Relaxed surfaces of HfPb2O6 (P42/mnm)

Miller indices refer to the conventional cell with roughly a = 4.9 Å, c = 10.0 Å. A slab's termination, or an adsorbate's site, needn't be the most stable one. Unless it was free, the lattice is the bulk crystal's, which may come from another functional.

A (110) slab (6 Hf, 36 O and 12 Pb atoms), relaxed in r2SCAN:
54
Lattice="6.9701 0 0 0 10.0462 0 0 0 24.7711" pbc="T T F"
O 0 0 7.5
O 0 3.411 7.638
O 0 6.635 7.638
O 2.222 1.618 8.726
O 4.748 1.618 8.726
O 2.149 5.023 8.679
O 4.821 5.023 8.679
O 2.222 8.428 8.726
O 4.748 8.428 8.726
Pb 0 1.662 8.767
Hf 0 5.023 8.763
Pb 0 8.384 8.767
Pb 3.485 3.344 8.935
Pb 3.485 6.702 8.935
Hf 3.485 0 9.045
O 0 0 10.293
O 0 3.383 10.27
O 0 6.663 10.27
O 3.485 0 10.974
O 3.485 3.418 11.042
O 3.485 6.628 11.042
Hf 0 0 12.386
O 1.382 1.577 12.386
O 5.588 1.577 12.386
Pb 3.485 1.703 12.386
Pb 0 3.371 12.386
O 1.438 5.023 12.386
Hf 3.485 5.023 12.386
O 5.532 5.023 12.386
Pb 0 6.676 12.386
Pb 3.485 8.343 12.386
O 1.382 8.469 12.386
O 5.588 8.469 12.386
O 3.485 3.418 13.729
O 3.485 6.628 13.729
O 3.485 0 13.797
O 0 0 14.479
O 0 3.383 14.501
O 0 6.663 14.501
Hf 3.485 0 15.726
Pb 3.485 3.344 15.836
Pb 3.485 6.702 15.836
O 2.222 1.618 16.045
O 4.748 1.618 16.045
Pb 0 1.662 16.004
Hf 0 5.023 16.008
Pb 0 8.384 16.004
O 2.222 8.428 16.045
O 4.748 8.428 16.045
O 2.149 5.023 16.092
O 4.821 5.023 16.092
O 0 3.411 17.133
O 0 6.635 17.133
O 0 0 17.271

A (100) slab (6 Hf, 36 O and 12 Pb atoms), relaxed in r2SCAN:
54
Lattice="4.9286 0 0 0 10.0462 0 0 0 29.3021" pbc="T T F"
O 0.731 5.023 7.337
O 0.68 1.606 7.485
O 0.68 8.44 7.485
Hf 0.155 0 8.539
Pb 0.084 3.356 8.45
Pb 0.084 6.69 8.45
O 3.855 1.625 9.339
O 3.855 8.421 9.339
O 3.845 5.023 9.358
O 1.46 0 9.992
O 1.506 3.423 10.054
O 1.506 6.623 10.054
Hf 2.492 5.023 10.941
Pb 2.525 1.688 10.967
Pb 2.525 8.358 10.967
O 3.514 0 11.93
O 3.479 3.434 11.885
O 3.479 6.612 11.885
O 1.002 1.619 12.473
O 1.061 5.023 12.465
O 1.002 8.427 12.473
Hf 0.053 0 13.411
Pb 0.053 3.364 13.422
Pb 0.053 6.682 13.422
O 4.042 1.621 14.345
O 4.042 8.426 14.345
O 3.996 5.023 14.428
O 1.531 0 14.874
O 1.577 3.402 14.957
O 1.577 6.644 14.957
Pb 2.517 1.659 15.88
Hf 2.517 5.023 15.891
Pb 2.517 8.387 15.88
O 3.525 0 16.837
O 3.467 3.404 16.829
O 3.467 6.642 16.829
O 1.015 1.589 17.418
O 1.05 5.023 17.372
O 1.015 8.457 17.418
Pb 0.061 3.335 18.335
Pb 0.061 6.711 18.335
Hf 0.028 0 18.361
O 3.97 1.6 19.248
O 3.97 8.446 19.248
O 3.924 5.023 19.31
O 1.381 0 19.944
O 1.391 3.398 19.963
O 1.391 6.648 19.963
Hf 2.619 5.023 20.764
Pb 2.548 1.667 20.852
Pb 2.548 8.379 20.852
O 3.144 3.417 21.817
O 3.144 6.629 21.817
O 3.195 0 21.965

A (103) slab (8 Hf, 48 O and 16 Pb atoms), relaxed in r2SCAN:
72
Lattice="4.9286 0 0 0 17.8759 0 0 0 27.0411" pbc="T T F"
O 2.76 1.639 7.767
O 4.633 10.577 7.767
O 3.787 0.62 7.921
O 3.606 9.558 7.921
O 4.336 8.278 8.123
O 3.057 17.216 8.123
Pb 4.822 3.671 9.331
Pb 2.531 6.607 9.257
Pb 2.571 12.609 9.331
Pb 4.862 15.545 9.257
Hf 2.39 0.703 9.581
Hf 0.074 9.641 9.581
O 1.573 8.466 10.1
O 0.892 17.404 10.1
O 1.474 2.424 10.203
O 0.991 11.361 10.203
O 0.844 5.492 10.259
O 1.62 14.43 10.259
O 3.529 1.004 11.189
O 3.535 6.972 11.234
O 3.864 9.942 11.189
O 3.858 15.91 11.234
O 3.848 4.006 11.342
O 3.545 12.944 11.342
Hf 4.91 5.631 12.066
Pb 2.463 8.572 12.149
Hf 2.483 14.569 12.066
Pb 0.001 17.51 12.149
Pb 2.421 2.683 12.179
Pb 0.043 11.621 12.179
O 0.946 7.293 12.95
O 1.518 16.231 12.95
O 1.405 4.413 12.988
O 1.059 13.351 12.988
O 1.017 1.345 13.059
O 1.447 10.283 13.059
O 3.912 5.87 13.982
O 3.481 14.808 13.982
O 3.523 2.802 14.053
O 3.411 8.86 14.091
O 3.87 11.74 14.053
O 3.982 17.798 14.091
Pb 2.507 4.532 14.862
Pb 4.928 7.581 14.892
Pb 4.886 13.47 14.862
Pb 2.465 16.519 14.892
Hf 0.019 1.584 14.975
Hf 2.446 10.522 14.975
O 1.081 3.209 15.7
O 1.384 12.147 15.7
O 1.394 0.243 15.807
O 1.07 9.181 15.807
O 1.4 6.212 15.852
O 1.065 15.15 15.852
O 4.085 1.723 16.783
O 3.455 4.792 16.838
O 3.308 10.661 16.783
O 3.938 13.73 16.838
O 4.037 7.687 16.941
O 3.356 16.625 16.941
Hf 2.539 6.512 17.46
Hf 4.854 15.45 17.46
Pb 0.107 3.544 17.711
Pb 2.358 12.482 17.711
Pb 2.397 0.609 17.784
Pb 0.067 9.546 17.784
O 1.872 7.875 18.918
O 0.592 16.813 18.918
O 1.142 6.595 19.12
O 1.322 15.533 19.12
O 2.169 5.576 19.274
O 0.295 14.514 19.274

A (101) slab (6 Hf, 36 O and 12 Pb atoms), relaxed in r2SCAN:
54
Lattice="4.9286 0 0 0 11.1901 0 0 0 26.962" pbc="T T F"
O 1.788 2.198 7.438
O 0.676 7.793 7.438
O 3.736 4.322 7.518
O 3.657 9.918 7.518
Pb 2.63 0.402 7.819
Pb 4.762 5.997 7.819
Hf 2.473 3.438 8.955
O 1.443 5.242 8.981
Hf 4.92 9.033 8.955
O 1.021 10.837 8.981
O 3.59 1.669 9.263
O 3.803 7.264 9.263
O 1.083 2.764 10.38
O 1.381 8.359 10.38
O 3.485 4.485 10.509
O 3.908 10.08 10.509
Pb 0.053 0.83 10.586
Pb 2.411 6.425 10.586
O 1.537 0.2 11.938
O 0.927 5.795 11.938
Pb 0 3.816 11.974
Pb 2.464 9.412 11.974
O 3.964 1.896 12.189
O 3.429 7.491 12.189
O 1.521 3.124 13.364
O 0.944 8.719 13.364
Hf 2.464 1.254 13.481
Hf 0 6.849 13.481
O 3.985 4.978 13.598
O 3.408 10.573 13.598
O 0.965 0.611 14.773
O 1.5 6.206 14.773
O 3.391 2.307 15.024
Pb 2.465 4.286 14.988
O 4.001 7.902 15.024
Pb 0 9.881 14.988
Pb 4.876 1.677 16.376
Pb 2.517 7.272 16.376
O 1.02 3.617 16.453
O 1.444 9.212 16.453
O 3.548 5.338 16.582
O 3.845 10.933 16.582
O 1.338 0.838 17.699
O 1.126 6.433 17.699
O 3.908 2.86 17.981
Hf 0.008 4.664 18.007
O 3.485 8.455 17.981
Hf 2.456 10.259 18.007
Pb 2.298 2.105 19.143
Pb 0.166 7.7 19.143
O 1.271 3.78 19.444
O 1.193 9.375 19.444
O 3.14 0.309 19.524
O 4.253 5.904 19.524
